Relaxed structures: Pnma NiSi(111) on P63/mmc Ti(0001)

3 cells of NiSi(111) on 16 of Ti(0001), with [10-1] along [5-4-10]; the film is strained by +4.5% and +0.0% in the plane and −1.1% along its normal. The learned potential PET-MAD placed the film on the substrate, for up to three pairs of terminations. DFT then relaxed up to 6 Å on each side of the interface, with the rest of the substrate held and the rest of the film rigid, and the same atoms of each slab alone.

The interface (60 Ni, 60 Si and 80 Ti atoms), relaxed in r2SCAN+rVV10:
200
Lattice="-1.465 7.6124 0 -14.65 -5.0749 0 0 0 35.84" pbc="T T F"
Ti -13.194 -4.228 7.133
Ti -14.659 -1.69 7.133
Ti -11.729 -1.69 7.133
Ti -8.799 -1.69 7.133
Ti -5.869 -1.69 7.133
Ti -13.194 0.847 7.133
Ti -10.264 0.847 7.133
Ti -7.334 0.847 7.133
Ti -4.404 0.847 7.133
Ti -1.474 0.847 7.133
Ti -11.729 3.385 7.133
Ti -8.799 3.385 7.133
Ti -5.869 3.385 7.133
Ti -2.939 3.385 7.133
Ti -4.404 5.922 7.133
Ti -1.474 5.922 7.133
Ti -14.65 -3.384 9.304
Ti -11.72 -3.384 9.304
Ti -13.185 -0.847 9.304
Ti -10.255 -0.847 9.304
Ti -7.325 -0.847 9.304
Ti -4.395 -0.847 9.304
Ti -14.65 1.69 9.304
Ti -11.72 1.69 9.304
Ti -8.79 1.69 9.304
Ti -5.86 1.69 9.304
Ti -2.93 1.69 9.304
Ti -10.255 4.228 9.304
Ti -7.325 4.228 9.304
Ti -4.395 4.228 9.304
Ti -1.465 4.228 9.304
Ti -2.93 6.765 9.304
Ti -13.185 -4.229 11.663
Ti -14.65 -1.692 11.663
Ti -11.72 -1.692 11.663
Ti -8.79 -1.692 11.663
Ti -5.86 -1.692 11.663
Ti -13.185 0.846 11.663
Ti -10.255 0.846 11.663
Ti -7.325 0.846 11.663
Ti -4.395 0.846 11.663
Ti -1.465 0.846 11.663
Ti -11.72 3.383 11.663
Ti -8.79 3.383 11.663
Ti -5.86 3.383 11.663
Ti -2.93 3.383 11.663
Ti -4.395 5.921 11.663
Ti -1.465 5.921 11.663
Ti -13.108 -0.914 13.813
Ti -11.702 1.589 13.842
Ti -14.777 -3.54 13.943
Ti -4.42 -0.748 13.933
Ti -5.898 1.645 13.925
Ti -4.318 4.218 13.87
Ti -1.489 4.301 13.89
Ti -11.855 -3.418 13.974
Ti -10.286 -0.893 14.04
Ti -7.469 -0.749 14.015
Ti -2.941 1.7 14.019
Ti -8.717 1.843 13.95
Ti -7.357 4.37 13.961
Ti -2.863 6.758 14.04
Ti -14.501 1.581 14.059
Ti -10.326 4.196 14.352
Ti -14.662 -1.793 15.944
Ti -5.697 3.511 15.994
Ti -12.207 2.757 16.105
Ti -4.621 5.9 16.093
Ti -5.947 -1.323 16.184
Ti -9.995 1.163 16.21
Ti -2.779 3.54 16.208
Ti -13.53 -4.112 16.347
Ti -12.438 -0.031 16.333
Ti -4.522 1.051 16.3
Ti -8.77 -1.459 16.441
Ti -1.696 0.692 16.402
Ti -7.31 1.154 16.41
Ti -1.483 5.986 16.438
Ti -8.323 3.679 16.468
Ti -11.241 -2.429 16.572
Ni -10.449 3.76 17.436
Ni -14.656 -0.421 17.878
Si -13.714 1.563 17.915
Ni -3.894 -0.186 18.25
Si -7.321 -2.142 18.347
Si -13.086 -1.897 18.264
Si -10.7 -0.634 18.317
Ni -11.37 1.516 18.293
Si -3.045 2.026 18.251
Ni -0.683 2.234 18.343
Ni -6.489 5.21 18.253
Si -3.561 6.176 18.348
Si -6.433 2.929 18.35
Si -0.214 0.04 18.514
Si -6.087 0.13 18.53
Si -9.05 2.094 18.478
Ni -4.218 4.016 18.478
Ni -8.367 -0.068 18.672
Ni -12.856 -4.018 18.832
Si -12.132 3.562 18.838
Si -1.903 4.254 18.853
Ni -9.378 -2.227 19.45
Ni -4.844 1.789 19.642
Ni -12.647 -0.11 19.734
Ni -15.064 1.124 19.742
Ni -8.139 3.883 19.793
Ni -2.173 0.632 19.865
Si -5.355 -1.807 20.457
Si -11.254 1.663 20.55
Si -0.98 2.513 20.595
Ni -4.472 5.897 20.642
Ni -13.284 -2.46 20.75
Ni -8.886 1.676 20.77
Si -11.13 -1.476 20.858
Si -8.621 -0.593 20.908
Si -6.642 2.561 20.925
Si -4.218 3.635 20.867
Ni -6.402 0.275 20.997
Si -14.452 2.881 21.017
Si -2.247 6.848 20.975
Ni -12.259 3.86 21.084
Ni -2.005 4.591 21.126
Si -4.034 0.338 21.23
Si -9.93 3.83 21.211
Si -14.298 -0.427 21.27
Ni -7.082 -2.007 22.006
Ni -12.969 1.407 22.029
Ni -2.734 2.23 22.025
Ni -6.02 4.396 22.242
Ni -14.829 -4.02 22.299
Ni -10.42 0.197 22.279
Si -13.467 -2.233 23.019
Si -9.072 1.996 23.019
Si -4.678 6.225 23.019
Ni -11.135 -2.189 23.201
Ni -6.74 2.04 23.201
Ni -2.345 6.27 23.201
Si -6.439 -0.228 23.349
Si -12.299 3.156 23.349
Si -2.044 4.001 23.349
Si -8.936 -1.232 23.388
Si -14.796 2.151 23.388
Si -4.541 2.997 23.388
Ni -14.491 -0.118 23.537
Ni -4.236 0.728 23.537
Ni -10.096 4.111 23.537
Si -12.161 -0.073 23.718
Si -1.906 0.773 23.718
Si -7.766 4.156 23.718
Ni -4.963 -1.637 24.447
Ni -10.823 1.746 24.447
Ni -0.568 2.592 24.447
Ni -12.661 -3.702 24.703
Ni -8.266 0.527 24.703
Ni -3.871 4.756 24.703
Si -11.361 -1.872 25.482
Si -6.966 2.357 25.482
Si -2.571 6.587 25.482
Ni -9.013 -1.827 25.649
Ni -14.873 1.556 25.649
Ni -4.618 2.402 25.649
Si -6.795 -0.919 25.785
Si -14.594 -0.695 25.819
Si -4.339 0.151 25.819
Si -12.655 2.464 25.785
Si -2.401 3.31 25.785
Si -10.199 3.535 25.819
Ni -12.369 0.216 26.009
Ni -2.114 1.061 26.009
Ni -7.974 4.445 26.009
Si -14.419 -3.975 26.117
Si -10.024 0.255 26.117
Si -5.629 4.484 26.117
Ni -13.152 -2.149 26.867
Ni -8.758 2.08 26.867
Ni -4.362 6.309 26.867
Ni -10.599 -3.39 27.11
Ni -6.204 0.839 27.11
Ni -1.809 5.068 27.11
Si -9.33 -1.569 27.99
Ni -7.004 -1.408 28.019
Si -15.19 1.814 27.99
Ni -12.864 1.975 28.019
Si -4.935 2.66 27.99
Ni -2.609 2.821 28.019
Si -15.005 -1.419 28.247
Si -4.75 -0.573 28.247
Si -10.61 2.81 28.247
Ni -10.546 0.534 28.251
Ni -0.291 1.38 28.251
Ni -6.151 4.763 28.251
Si -12.871 -0.231 28.39
Si -2.616 0.615 28.39
Si -8.476 3.998 28.39
Si -12.552 -3.694 28.529
Si -8.157 0.535 28.529
Si -3.762 4.764 28.529
Ni -11.399 -1.803 28.791
Ni -7.004 2.426 28.791
Ni -2.609 6.655 28.791

The strained slab of Pnma NiSi(111) alone (60 Ni and 60 Si atoms), relaxed in r2SCAN+rVV10:
120
Lattice="-1.465 7.6124 0 -14.65 -5.0749 0 0 0 24" pbc="T T F"
Ni -14.287 -0.506 6.562
Ni -4.032 0.34 6.56
Ni -9.892 3.723 6.56
Si -7.288 -1.995 6.819
Si -13.148 1.388 6.82
Si -2.893 2.234 6.819
Si -12.833 -2.102 6.949
Si -8.438 2.127 6.949
Si -4.043 6.356 6.949
Si -10.69 -0.904 7.074
Si -0.435 -0.057 7.074
Ni -10.748 1.372 7.129
Ni -0.493 2.219 7.129
Si -6.295 3.325 7.074
Ni -6.353 5.602 7.129
Ni -12.84 -4.297 7.348
Ni -8.445 -0.068 7.348
Ni -4.05 4.161 7.348
Si -1.711 4.321 7.35
Si -6.106 0.092 7.35
Si -11.965 3.475 7.35
Ni -9.239 -2.311 8.244
Ni -15.1 1.073 8.244
Ni -4.844 1.919 8.244
Ni -12.549 -0.161 8.479
Ni -2.294 0.686 8.478
Ni -8.154 4.069 8.479
Si -5.398 -1.735 9.246
Si -11.258 1.648 9.246
Si -1.003 2.494 9.246
Ni -13.304 -2.531 9.362
Ni -8.909 1.698 9.362
Ni -4.514 5.927 9.362
Si -11.087 -1.596 9.545
Si -6.692 2.633 9.545
Si -2.297 6.862 9.545
Si -8.635 -0.556 9.57
Si -14.495 2.827 9.57
Si -4.24 3.673 9.57
Ni -6.414 0.374 9.705
Ni -12.275 3.757 9.704
Ni -2.02 4.603 9.704
Si -14.326 -0.449 9.879
Si -4.071 0.397 9.879
Si -9.931 3.78 9.879
Ni -7.155 -1.995 10.669
Ni -13.015 1.388 10.669
Ni -2.76 2.234 10.669
Ni -10.466 0.178 10.932
Ni -0.211 1.024 10.932
Ni -6.071 4.407 10.932
Si -13.519 -2.239 11.653
Si -9.124 1.99 11.653
Si -4.729 6.219 11.653
Ni -11.186 -2.194 11.836
Ni -6.791 2.035 11.836
Ni -2.396 6.264 11.836
Si -8.988 -1.238 12.022
Si -6.49 -0.234 11.984
Si -14.848 2.145 12.022
Si -4.593 2.991 12.022
Si -12.35 3.15 11.984
Si -2.095 3.996 11.984
Ni -14.543 -0.123 12.172
Ni -4.288 0.722 12.172
Ni -10.148 4.106 12.172
Si -12.213 -0.079 12.352
Si -1.958 0.767 12.352
Si -7.818 4.15 12.352
Ni -5.014 -1.643 13.082
Ni -10.874 1.741 13.082
Ni -0.619 2.587 13.082
Ni -12.713 -3.707 13.338
Ni -8.318 0.522 13.338
Ni -3.923 4.751 13.338
Si -11.412 -1.877 14.117
Si -7.017 2.352 14.117
Si -2.622 6.581 14.117
Ni -9.065 -1.833 14.283
Ni -14.925 1.55 14.283
Ni -4.67 2.396 14.283
Si -6.847 -0.925 14.42
Si -12.707 2.458 14.42
Si -2.452 3.304 14.42
Si -14.646 -0.7 14.453
Si -4.391 0.146 14.453
Si -10.251 3.529 14.453
Ni -12.421 0.21 14.643
Ni -2.166 1.056 14.643
Ni -8.026 4.439 14.643
Si -14.47 -3.98 14.752
Si -10.075 0.249 14.752
Si -5.68 4.478 14.752
Ni -13.204 -2.155 15.502
Ni -8.809 2.074 15.502
Ni -4.414 6.303 15.502
Ni -10.651 -3.396 15.745
Ni -6.256 0.834 15.745
Ni -1.861 5.063 15.745
Si -9.381 -1.575 16.625
Si -15.241 1.808 16.625
Si -4.986 2.654 16.625
Ni -7.056 -1.414 16.654
Ni -12.916 1.969 16.654
Ni -2.661 2.815 16.654
Si -15.057 -1.425 16.882
Si -4.802 -0.579 16.882
Ni -10.598 0.529 16.886
Ni -0.343 1.374 16.886
Si -10.662 2.804 16.882
Ni -6.203 4.758 16.886
Si -12.923 -0.237 17.024
Si -2.668 0.609 17.024
Si -8.528 3.992 17.024
Si -12.604 -3.7 17.164
Si -8.209 0.529 17.164
Si -3.814 4.758 17.164
Ni -11.45 -1.809 17.425
Ni -7.055 2.42 17.425
Ni -2.66 6.649 17.425

The interface (60 Ni, 60 Si and 80 Ti atoms), relaxed in r2SCAN+rVV10:
200
Lattice="-1.465 7.6124 0 -14.65 -5.0749 0 0 0 35.84" pbc="T T F"
Ti -13.194 -4.228 6.93
Ti -14.659 -1.69 6.93
Ti -11.729 -1.69 6.93
Ti -8.799 -1.69 6.93
Ti -5.869 -1.69 6.93
Ti -13.194 0.847 6.93
Ti -10.264 0.847 6.93
Ti -7.334 0.847 6.93
Ti -4.404 0.847 6.93
Ti -1.474 0.847 6.93
Ti -11.729 3.385 6.93
Ti -8.799 3.385 6.93
Ti -5.869 3.385 6.93
Ti -2.939 3.385 6.93
Ti -4.404 5.922 6.93
Ti -1.474 5.922 6.93
Ti -14.65 -3.384 9.101
Ti -11.72 -3.384 9.101
Ti -13.185 -0.847 9.101
Ti -10.255 -0.847 9.101
Ti -7.325 -0.847 9.101
Ti -4.395 -0.847 9.101
Ti -14.65 1.69 9.101
Ti -11.72 1.69 9.101
Ti -8.79 1.69 9.101
Ti -5.86 1.69 9.101
Ti -2.93 1.69 9.101
Ti -10.255 4.228 9.101
Ti -7.325 4.228 9.101
Ti -4.395 4.228 9.101
Ti -1.465 4.228 9.101
Ti -2.93 6.765 9.101
Ti -13.185 -4.229 11.46
Ti -14.65 -1.692 11.46
Ti -11.72 -1.692 11.46
Ti -8.79 -1.692 11.46
Ti -5.86 -1.692 11.46
Ti -13.185 0.846 11.46
Ti -10.255 0.846 11.46
Ti -7.325 0.846 11.46
Ti -4.395 0.846 11.46
Ti -1.465 0.846 11.46
Ti -11.72 3.383 11.46
Ti -8.79 3.383 11.46
Ti -5.86 3.383 11.46
Ti -2.93 3.383 11.46
Ti -4.395 5.921 11.46
Ti -1.465 5.921 11.46
Ti -10.179 -0.846 13.585
Ti -13.256 -0.73 13.733
Ti -11.824 1.756 13.716
Ti -11.665 -3.407 13.79
Ti -14.576 -3.193 13.76
Ti -4.345 -0.94 13.784
Ti -7.253 -0.839 13.763
Ti -5.772 1.496 13.831
Ti -8.574 1.713 13.774
Ti -2.96 1.669 13.777
Ti -14.875 1.838 13.799
Ti -10.257 4.068 13.758
Ti -7.397 4.25 13.823
Ti -4.347 4.192 13.771
Ti -2.99 6.704 13.774
Ti -1.485 4.258 13.918
Ti -11.631 -1.389 15.746
Ti -10.314 0.899 15.69
Ti -8.794 -1.755 15.836
Ti -1.222 0.857 15.928
Ti -13.448 1.144 15.925
Ti -5.892 3.133 15.907
Ti -5.832 -1.75 16.14
Ti -2.996 3.08 16.106
Ti -8.915 3.361 16.112
Ti -4.364 5.685 16.06
Ti -13.066 -3.726 16.19
Ti -14.541 -1.394 16.191
Ti -4.115 0.527 16.19
Ti -7.368 0.865 16.255
Ti -1.665 5.805 16.322
Ti -11.684 3.416 16.352
Ni -9.972 -0.66 17.93
Si -7.719 -0.838 18.014
Si -10.04 1.725 18.036
Ni -15.566 2.424 18.001
Si -14.788 -3.046 18.1
Si -12.13 -1.815 18.102
Si -1.8 -0.48 18.124
Ni -12.16 0.529 18.099
Si -13.336 2.564 18.077
Si -7.399 2.741 18.145
Ni -5.481 4.102 18.058
Si -8.902 -2.943 18.235
Si -4.273 -1.333 18.186
Si -4.77 1.935 18.184
Si -3.144 4.47 18.15
Si -14.497 0.377 18.267
Ni -2.469 1.729 18.308
Ni -8.029 4.899 18.39
Ni -5.881 -0.065 19.038
Ni -1.17 3.803 19.019
Ni -11.574 3.031 19.285
Ni -8.275 0.953 19.379
Ni -12.797 -3.462 19.532
Ni -4.261 5.405 19.786
Si -9.691 -0.893 20.183
Si -5.38 3.456 20.237
Ni -12.022 -1.025 20.316
Si -15.653 2.348 20.256
Ni -1.881 -0.025 20.45
Si -6.524 -1.961 20.541
Si -14.213 -1.94 20.546
Si -12.319 1.235 20.51
Si -2.084 2.258 20.52
Ni -7.709 3.339 20.452
Si -4.247 -0.78 20.612
Ni -4.313 1.451 20.56
Si -9.82 2.275 20.571
Ni -14.548 0.307 20.71
Ni -10.103 4.607 20.669
Si -2.239 5.248 20.779
Si -10.971 -3.093 20.895
Si -6.624 1.256 20.9
Ni -13.831 2.694 21.646
Ni -8.015 -0.61 21.681
Ni -3.611 3.623 21.735
Ni -10.534 0.536 21.934
Ni -0.272 1.409 21.895
Ni -6.146 4.898 21.89
Si -11.88 -1.27 22.627
Si -1.618 -0.421 22.667
Si -7.485 3.008 22.677
Ni -14.215 -1.278 22.843
Ni -3.96 -0.433 22.843
Ni -9.82 2.951 22.843
Si -8.656 -2.393 22.991
Si -6.158 -1.389 23.03
Si -14.515 0.99 22.991
Si -4.261 1.836 22.991
Si -12.018 1.994 23.03
Si -1.763 2.84 23.03
Ni -10.858 -3.349 23.179
Ni -6.463 0.88 23.179
Ni -2.068 5.109 23.179
Si -13.188 -3.394 23.36
Si -8.793 0.835 23.36
Si -4.398 5.064 23.36
Ni -10.126 -0.986 24.078
Ni -15.986 2.397 24.078
Ni -5.731 3.243 24.078
Ni -12.696 0.231 24.342
Ni -2.441 1.077 24.342
Ni -8.301 4.46 24.342
Si -13.991 -1.587 25.133
Si -3.736 -0.741 25.133
Si -9.596 2.642 25.133
Ni -6.088 -0.791 25.287
Ni -11.948 2.593 25.287
Ni -1.693 3.438 25.287
Si -8.306 -1.704 25.439
Si -14.166 1.679 25.439
Si -3.911 2.525 25.439
Si -10.78 -2.758 25.465
Si -6.385 1.471 25.465
Si -1.99 5.7 25.465
Ni -13.001 -3.677 25.655
Si -10.941 0.469 25.732
Ni -8.606 0.552 25.655
Si -0.686 1.315 25.732
Si -6.546 4.698 25.732
Ni -4.212 4.781 25.655
Ni -12.234 -1.345 26.597
Ni -1.979 -0.499 26.597
Ni -7.839 2.884 26.597
Ni -14.768 -0.08 26.749
Ni -4.513 0.766 26.749
Ni -10.373 4.149 26.749
Si -5.779 -1.173 27.552
Si -11.639 2.21 27.552
Si -1.384 3.056 27.552
Ni -8.124 -1.187 27.659
Ni -13.984 2.197 27.659
Ni -3.729 3.043 27.659
Si -10.322 -2.015 27.897
Ni -10.492 0.219 27.897
Ni -0.237 1.065 27.897
Si -5.927 2.214 27.897
Ni -6.097 4.448 27.897
Si -1.532 6.443 27.897
Si -12.688 -3.193 28.038
Si -8.293 1.036 28.038
Si -3.898 5.265 28.038
Si -12.905 0.212 28.248
Si -2.65 1.058 28.248
Si -8.51 4.442 28.248
Ni -14.1 -1.619 28.577
Ni -3.845 -0.773 28.577
Ni -9.705 2.61 28.577
Ni -6.388 0.378 28.962
Ni -12.248 3.761 28.962
Ni -1.993 4.607 28.962

The strained slab of Pnma NiSi(111) alone (60 Ni and 60 Si atoms), relaxed in r2SCAN+rVV10:
120
Lattice="-1.465 7.6124 0 -14.65 -5.0749 0 0 0 24" pbc="T T F"
Si -7.87 -0.686 6.481
Si -13.73 2.697 6.48
Si -3.475 3.543 6.481
Si -14.613 -2.523 6.581
Si -12.376 -1.398 6.605
Si -2.121 -0.552 6.605
Si -10.219 1.706 6.581
Si -7.981 2.831 6.605
Si -5.823 5.936 6.581
Ni -14.595 -4.796 6.663
Ni -10.2 -0.567 6.663
Ni -5.805 3.662 6.663
Si -9.095 -2.724 6.89
Si -14.955 0.659 6.89
Ni -12.502 0.823 6.897
Si -4.7 1.505 6.89
Ni -2.248 1.669 6.897
Ni -8.107 5.052 6.897
Ni -5.867 -0.274 7.704
Ni -11.727 3.109 7.704
Ni -1.472 3.955 7.704
Ni -12.794 -3.287 8.029
Ni -8.4 0.942 8.029
Ni -4.005 5.172 8.029
Si -9.707 -0.899 8.789
Si -15.567 2.485 8.789
Si -5.312 3.33 8.789
Ni -12.058 -0.915 8.928
Ni -1.803 -0.07 8.928
Ni -7.663 3.314 8.928
Si -6.474 -2.032 9.099
Si -14.285 -1.86 9.069
Si -4.03 -1.014 9.069
Si -12.334 1.351 9.099
Si -2.079 2.197 9.099
Si -9.89 2.369 9.069
Ni -8.675 -2.991 9.258
Ni -14.535 0.393 9.258
Ni -4.28 1.238 9.258
Si -11.014 -3.026 9.408
Si -6.619 1.203 9.408
Si -2.224 5.432 9.408
Ni -7.956 -0.606 10.227
Ni -13.816 2.777 10.227
Ni -3.561 3.623 10.227
Ni -14.886 -3.626 10.453
Ni -10.491 0.603 10.453
Ni -6.096 4.832 10.453
Si -11.838 -1.225 11.189
Si -1.583 -0.379 11.189
Si -7.443 3.004 11.189
Ni -14.173 -1.259 11.38
Ni -3.918 -0.414 11.38
Ni -9.778 2.97 11.38
Si -8.614 -2.374 11.528
Si -14.474 1.009 11.528
Si -4.219 1.855 11.528
Si -6.117 -1.37 11.567
Si -11.977 2.014 11.567
Si -1.722 2.859 11.567
Ni -10.817 -3.33 11.716
Ni -6.422 0.899 11.716
Ni -2.027 5.128 11.716
Si -13.147 -3.375 11.897
Si -8.752 0.854 11.897
Si -4.357 5.083 11.897
Ni -10.084 -0.967 12.615
Ni -15.944 2.417 12.615
Ni -5.689 3.262 12.615
Ni -12.655 0.25 12.879
Ni -2.4 1.096 12.879
Ni -8.26 4.479 12.879
Si -13.95 -1.568 13.67
Si -3.695 -0.722 13.67
Si -9.555 2.661 13.67
Ni -6.046 -0.772 13.824
Ni -11.906 2.612 13.824
Ni -1.651 3.458 13.824
Si -10.739 -2.739 14.002
Si -8.265 -1.685 13.977
Si -6.344 1.49 14.002
Si -14.125 1.698 13.977
Si -3.87 2.544 13.977
Si -1.949 5.719 14.002
Ni -12.96 -3.658 14.192
Ni -8.565 0.571 14.192
Ni -4.17 4.8 14.192
Si -10.9 0.488 14.269
Si -0.645 1.334 14.269
Si -6.505 4.717 14.269
Ni -12.193 -1.326 15.134
Ni -1.938 -0.48 15.134
Ni -7.798 2.903 15.134
Ni -14.727 -0.061 15.286
Ni -4.472 0.785 15.286
Ni -10.332 4.169 15.286
Si -5.738 -1.154 16.089
Si -11.598 2.229 16.089
Si -1.343 3.075 16.089
Ni -8.083 -1.167 16.197
Ni -13.943 2.216 16.197
Ni -3.688 3.062 16.197
Ni -14.846 -3.991 16.434
Si -10.281 -1.996 16.435
Ni -10.451 0.238 16.434
Si -5.886 2.233 16.435
Ni -6.056 4.467 16.434
Si -1.491 6.462 16.435
Si -12.647 -3.174 16.575
Si -8.252 1.055 16.575
Si -3.857 5.285 16.575
Si -12.864 0.232 16.785
Si -2.609 1.077 16.785
Si -8.469 4.461 16.785
Ni -14.059 -1.6 17.115
Ni -3.804 -0.754 17.115
Ni -9.664 2.63 17.115
Ni -6.347 0.397 17.5
Ni -12.207 3.78 17.5
Ni -1.952 4.626 17.5

The interface (60 Ni, 60 Si and 80 Ti atoms), relaxed in r2SCAN+rVV10:
200
Lattice="-1.465 7.6124 0 -14.65 -5.0749 0 0 0 35.84" pbc="T T F"
Ti -13.194 -4.228 7.133
Ti -14.659 -1.69 7.133
Ti -11.729 -1.69 7.133
Ti -8.799 -1.69 7.133
Ti -5.869 -1.69 7.133
Ti -13.194 0.847 7.133
Ti -10.264 0.847 7.133
Ti -7.334 0.847 7.133
Ti -4.404 0.847 7.133
Ti -1.474 0.847 7.133
Ti -11.729 3.385 7.133
Ti -8.799 3.385 7.133
Ti -5.869 3.385 7.133
Ti -2.939 3.385 7.133
Ti -4.404 5.922 7.133
Ti -1.474 5.922 7.133
Ti -14.65 -3.384 9.304
Ti -11.72 -3.384 9.304
Ti -13.185 -0.847 9.304
Ti -10.255 -0.847 9.304
Ti -7.325 -0.847 9.304
Ti -4.395 -0.847 9.304
Ti -14.65 1.69 9.304
Ti -11.72 1.69 9.304
Ti -8.79 1.69 9.304
Ti -5.86 1.69 9.304
Ti -2.93 1.69 9.304
Ti -10.255 4.228 9.304
Ti -7.325 4.228 9.304
Ti -4.395 4.228 9.304
Ti -1.465 4.228 9.304
Ti -2.93 6.765 9.304
Ti -13.185 -4.229 11.663
Ti -14.65 -1.692 11.663
Ti -11.72 -1.692 11.663
Ti -8.79 -1.692 11.663
Ti -5.86 -1.692 11.663
Ti -13.185 0.846 11.663
Ti -10.255 0.846 11.663
Ti -7.325 0.846 11.663
Ti -4.395 0.846 11.663
Ti -1.465 0.846 11.663
Ti -11.72 3.383 11.663
Ti -8.79 3.383 11.663
Ti -5.86 3.383 11.663
Ti -2.93 3.383 11.663
Ti -4.395 5.921 11.663
Ti -1.465 5.921 11.663
Ti -14.715 -3.331 13.897
Ti -2.979 1.57 13.895
Ti -8.772 1.709 13.88
Ti -1.425 4.277 13.877
Ti -4.465 4.366 13.909
Ti -10.26 -1.058 13.961
Ti -7.429 -0.93 13.96
Ti -13.037 -0.8 14.047
Ti -14.612 1.54 13.98
Ti -11.769 1.722 13.958
Ti -5.705 1.866 13.993
Ti -7.301 4.149 14.049
Ti -11.73 -3.416 14.071
Ti -4.544 -0.769 14.053
Ti -10.142 4.17 14.085
Ti -2.777 6.798 14.06
Ti -7.083 0.885 15.945
Ti -2.921 3.407 15.924
Ti -10.192 0.643 15.973
Ti -13.529 -4.43 16.121
Ti -14.593 -1.638 16.094
Ti -1.605 1.103 16.153
Ti -4.375 6.134 16.208
Ti -6.085 -1.775 16.303
Ti -8.655 3.111 16.35
Ti -11.545 3.331 16.323
Ti -11.828 -1.782 16.414
Ti -8.889 -1.765 16.37
Ti -4.412 0.862 16.406
Ti -13.014 0.974 16.384
Ti -5.599 3.552 16.431
Ti -1.38 5.777 16.497
Ni -8.144 0.34 17.793
Ni -12.028 -3.919 17.851
Ni -3.477 4.655 17.896
Ni -14.406 -2.915 18.071
Ni -10.222 1.707 18.058
Ni -5.773 5.819 18.108
Si -11.345 -0.214 18.336
Si -0.81 0.178 18.328
Si -1.409 3.691 18.325
Si -3.822 2.517 18.38
Si -7.166 4.074 18.41
Si -14.399 1.775 18.517
Ni -13.829 -0.399 18.583
Si -5.806 -0.204 18.604
Ni -3.163 0.396 18.578
Ni -6.129 1.997 18.691
Ni -9.483 3.985 18.718
Ni -10.352 -2.32 18.915
Si -11.685 3.029 18.94
Si -8.152 -1.476 18.967
Ni -1.647 5.807 19.226
Si -12.651 -2.295 19.257
Si -8.356 1.991 19.261
Si -3.921 6.119 19.411
Ni -5.156 4.109 19.838
Ni -13.909 -4.358 20.016
Ni -9.623 0.01 19.959
Ni -1.805 2.022 19.96
Ni -6.251 -2.095 20.137
Ni -12.105 1.149 20.158
Si -13.517 -0.598 20.909
Si -3.204 0.34 20.898
Si -9.096 3.703 20.981
Ni -5.551 0.169 21.098
Si -5.878 2.411 21.144
Ni -11.449 3.585 21.144
Ni -1.177 4.305 21.149
Si -10.265 -1.768 21.249
Si -3.347 3.331 21.163
Si -7.763 -0.74 21.319
Si -13.607 2.549 21.271
Si -1.419 6.612 21.351
Ni -12.454 -2.757 21.48
Ni -8.092 1.527 21.49
Ni -3.602 5.602 21.515
Si -14.816 -2.832 21.572
Si -10.42 1.45 21.627
Si -5.947 5.644 21.569
Ni -11.756 -0.388 22.384
Ni -1.478 0.451 22.401
Ni -7.312 3.857 22.378
Ni -4.053 1.671 22.634
Ni -8.447 -2.537 22.676
Ni -14.268 0.8 22.673
Si -5.379 -0.147 23.388
Si -11.239 3.236 23.388
Si -0.984 4.082 23.388
Ni -7.711 -0.192 23.57
Ni -13.572 3.191 23.57
Ni -3.317 4.037 23.57
Si -12.407 -2.153 23.718
Si -8.012 2.076 23.718
Si -3.618 6.306 23.718
Si -9.91 -1.148 23.757
Si -15.77 2.235 23.757
Si -5.515 3.081 23.757
Ni -14.61 -3.109 23.906
Ni -10.215 1.12 23.906
Ni -5.82 5.35 23.906
Si -6.685 -2.307 24.087
Si -12.545 1.076 24.087
Si -2.29 1.922 24.087
Ni -13.888 -0.749 24.833
Ni -3.633 0.097 24.833
Ni -9.493 3.48 24.833
Ni -10.573 -2.911 25.065
Ni -6.178 1.318 25.065
Ni -1.783 5.547 25.065
Si -7.496 -0.499 25.86
Si -13.356 2.884 25.86
Si -3.101 3.73 25.86
Ni -14.224 -4.771 25.986
Ni -9.829 -0.542 25.986
Ni -5.434 3.687 25.986
Si -14.507 -2.533 26.201
Si -12.048 -1.478 26.178
Si -10.112 1.696 26.201
Si -7.653 2.751 26.178
Si -5.717 5.925 26.201
Si -3.258 6.98 26.178
Ni -12.356 0.78 26.372
Ni -2.101 1.626 26.372
Ni -7.961 5.009 26.372
Si -8.827 -2.619 26.491
Si -14.687 0.764 26.491
Si -4.432 1.61 26.491
Ni -5.726 -0.247 27.248
Ni -11.586 3.136 27.248
Ni -1.331 3.982 27.248
Ni -12.659 -3.252 27.563
Ni -8.264 0.977 27.563
Ni -3.869 5.206 27.563
Si -9.503 -0.783 28.342
Si -15.363 2.601 28.342
Si -5.108 3.446 28.342
Ni -11.897 -0.973 28.412
Ni -1.642 -0.128 28.412
Ni -7.502 3.256 28.412
Ni -14.209 0.447 28.645
Ni -3.954 1.293 28.645
Ni -9.814 4.676 28.645
Si -14.165 -1.847 28.668
Si -3.91 -1.001 28.668
Si -11.983 1.255 28.683
Si -1.728 2.101 28.683
Si -9.77 2.382 28.668
Si -7.588 5.484 28.683
Si -10.673 -2.858 28.776
Si -6.278 1.371 28.776
Si -1.883 5.6 28.776
